Relaxed surfaces of MgHf2N3 (Immm)

Miller indices refer to the conventional cell with roughly a = 3.2 Å, b = 9.5 Å, c = 4.5 Å. A slab's termination, or an adsorbate's site, needn't be the most stable one. Unless it was free, the lattice is the bulk crystal's, which may come from another functional.

A (001) slab (8 Hf, 4 Mg and 12 N atoms), relaxed in r2SCAN:
24
Lattice="3.1711 0 0 0 9.5509 0 0 0 21.6696" pbc="T T F"
N 0 0 7.441
N 0 3.119 7.505
Mg 1.586 4.775 7.492
N 0 6.432 7.505
Hf 1.586 1.609 7.601
Hf 1.586 7.942 7.601
Mg 0 0 9.711
N 1.586 1.584 9.671
N 1.586 4.775 9.741
N 1.586 7.967 9.671
Hf 0 3.241 9.753
Hf 0 6.31 9.753
N 0 0 11.929
Hf 1.586 1.535 11.917
Hf 1.586 8.016 11.917
N 0 3.192 11.998
Mg 1.586 4.775 11.958
N 0 6.359 11.998
Hf 0 3.166 14.069
Hf 0 6.385 14.069
Mg 0 0 14.178
N 1.586 1.657 14.164
N 1.586 4.775 14.228
N 1.586 7.894 14.164

A (001) slab with H added as an adsorbate (1 H, 16 Hf, 8 Mg and 24 N atoms), relaxed in r2SCAN with the first 24 atoms held:
49
Lattice="6.3422 0 0 0 9.5509 0 0 0 21.6696" pbc="T T F"
N 0 0 6.191
N 3.171 0 6.191
Mg 1.586 4.775 6.242
Mg 4.757 4.775 6.242
N 0 3.119 6.255
N 3.171 3.119 6.255
N 0 6.432 6.255
N 3.171 6.432 6.255
Hf 1.586 1.609 6.351
Hf 4.757 1.609 6.351
Hf 1.586 7.942 6.351
Hf 4.757 7.942 6.351
N 1.586 1.584 8.421
N 4.757 1.584 8.421
N 1.586 7.967 8.421
N 4.757 7.967 8.421
Mg 0 0 8.461
Mg 3.171 0 8.461
Hf 0 3.241 8.503
Hf 3.171 3.241 8.503
N 1.586 4.775 8.491
N 4.757 4.775 8.491
Hf 0 6.31 8.503
Hf 3.171 6.31 8.503
N 3.171 0.003 10.677
Hf 1.564 1.539 10.705
Hf 4.779 1.539 10.705
N 0 3.131 10.68
N 3.171 3.167 10.748
Mg 1.556 4.735 10.725
Mg 4.786 4.735 10.725
N 0 6.349 10.743
N 3.171 6.361 10.733
Hf 1.582 8.008 10.667
Hf 4.76 8.008 10.667
N 0 9.549 10.689
Hf 3.171 3.167 12.83
Hf 0 6.368 12.816
Hf 3.171 6.37 12.804
N 1.594 1.648 12.886
N 4.748 1.648 12.886
N 1.592 4.763 12.947
N 4.751 4.763 12.947
N 1.585 7.876 12.901
N 4.757 7.876 12.901
Mg 3.171 9.536 12.931
Mg 0 9.524 12.955
Hf 0 3.136 13.12
H 0 3.128 15.014

A (001) slab with H added as an adsorbate (1 H, 16 Hf, 8 Mg and 24 N atoms), relaxed in r2SCAN with the first 24 atoms held:
49
Lattice="6.3422 0 0 0 9.5509 0 0 0 21.6696" pbc="T T F"
N 0 0 6.191
N 3.171 0 6.191
Mg 1.586 4.775 6.242
Mg 4.757 4.775 6.242
N 0 3.119 6.255
N 3.171 3.119 6.255
N 0 6.432 6.255
N 3.171 6.432 6.255
Hf 1.586 1.609 6.351
Hf 4.757 1.609 6.351
Hf 1.586 7.942 6.351
Hf 4.757 7.942 6.351
N 1.586 1.584 8.421
N 4.757 1.584 8.421
N 1.586 7.967 8.421
N 4.757 7.967 8.421
Mg 0 0 8.461
Mg 3.171 0 8.461
Hf 0 3.241 8.503
Hf 3.171 3.241 8.503
N 1.586 4.775 8.491
N 4.757 4.775 8.491
Hf 0 6.31 8.503
Hf 3.171 6.31 8.503
N 0 0 10.695
N 3.171 0 10.689
Hf 1.569 1.538 10.692
Hf 4.773 1.538 10.692
N 3.171 3.149 10.695
Mg 1.562 4.775 10.688
Mg 4.781 4.775 10.688
N 3.171 6.402 10.695
Hf 1.569 8.013 10.692
Hf 4.773 8.013 10.692
N 0 3.171 10.752
N 0 6.38 10.752
Hf 3.171 3.195 12.769
N 1.673 4.775 12.795
N 4.669 4.775 12.795
Hf 3.171 6.356 12.769
Mg 3.171 0 12.942
N 1.573 1.679 12.907
N 4.77 1.679 12.907
Hf 0 3.235 12.945
Hf 0 6.316 12.945
N 1.573 7.872 12.907
N 4.77 7.872 12.907
Mg 0 0 12.956
H 0 4.775 14.527

A (130) slab (8 Hf, 4 Mg and 12 N atoms), relaxed in r2SCAN:
24
Lattice="4.4464 0 0 -2.2232 6.7402 0 0 0 21.7863" pbc="T T F"
N 2.223 2.255 7.53
N 0 4.523 7.512
N 2.223 6.681 7.482
Hf 2.223 0.033 7.632
Mg 0 2.23 7.555
Hf 2.223 4.471 7.61
N 2.223 0.018 9.719
N 2.223 4.495 9.736
Mg 0 0.017 9.769
N 0 2.237 9.779
Hf 2.223 2.222 9.779
Hf 0 4.51 9.809
Hf 0 2.28 12.007
N 2.223 2.266 12.007
Mg 2.223 4.485 12.017
Hf 0 6.733 11.977
N 0 0.007 12.05
N 0 4.484 12.067
Hf 0 0.032 14.176
Mg 2.223 2.272 14.231
Hf 0 4.469 14.154
N 0 2.247 14.257
N 2.223 4.562 14.304
N 0 6.719 14.274

A (130) slab with H added as an adsorbate (1 H, 16 Hf, 8 Mg and 24 N atoms), relaxed in r2SCAN with the first 24 atoms held:
49
Lattice="2.2232 6.7402 0 -8.8927 0 0 0 0 21.7863" pbc="T T F"
N -6.67 6.681 6.232
N -2.223 6.681 6.232
Mg -4.446 2.23 6.305
Mg 0 2.23 6.305
N -6.67 2.255 6.28
N -2.223 2.255 6.28
N -4.446 4.523 6.262
N 0 4.523 6.262
Hf -6.67 0.033 6.382
Hf -2.223 0.033 6.382
Hf -6.67 4.471 6.36
Hf -2.223 4.471 6.36
N -6.67 0.018 8.469
Mg -4.446 0.017 8.519
N -2.223 0.018 8.469
Mg 0 0.017 8.519
Hf -6.67 2.222 8.529
N -4.446 2.237 8.529
Hf -2.223 2.222 8.529
N 0 2.237 8.529
N -6.67 4.495 8.486
N -2.223 4.495 8.486
Hf -4.446 4.51 8.559
Hf 0 4.51 8.559
Hf -4.495 6.717 10.727
Hf 0.048 6.727 10.719
N -4.446 0.012 10.82
N 0 0.018 10.752
N -6.671 2.247 10.753
Hf 0.001 2.247 10.778
Hf -4.446 2.285 10.759
N -2.22 2.255 10.761
Mg -6.674 4.511 10.786
N -4.45 4.48 10.827
Mg -2.218 4.488 10.772
N 0.004 4.477 10.832
Hf -4.445 0.03 12.927
Hf -4.458 4.465 12.919
Hf 0.012 4.463 12.918
N -4.448 2.244 12.999
Mg -6.669 2.276 12.996
Mg -2.223 2.279 12.998
N 0.002 2.269 12.981
N -6.668 4.57 13.031
N -2.225 4.574 13.046
N -4.442 6.71 12.989
N -0.004 6.711 12.99
Hf -0.002 0.043 13.238
H -0.001 0.096 15.12
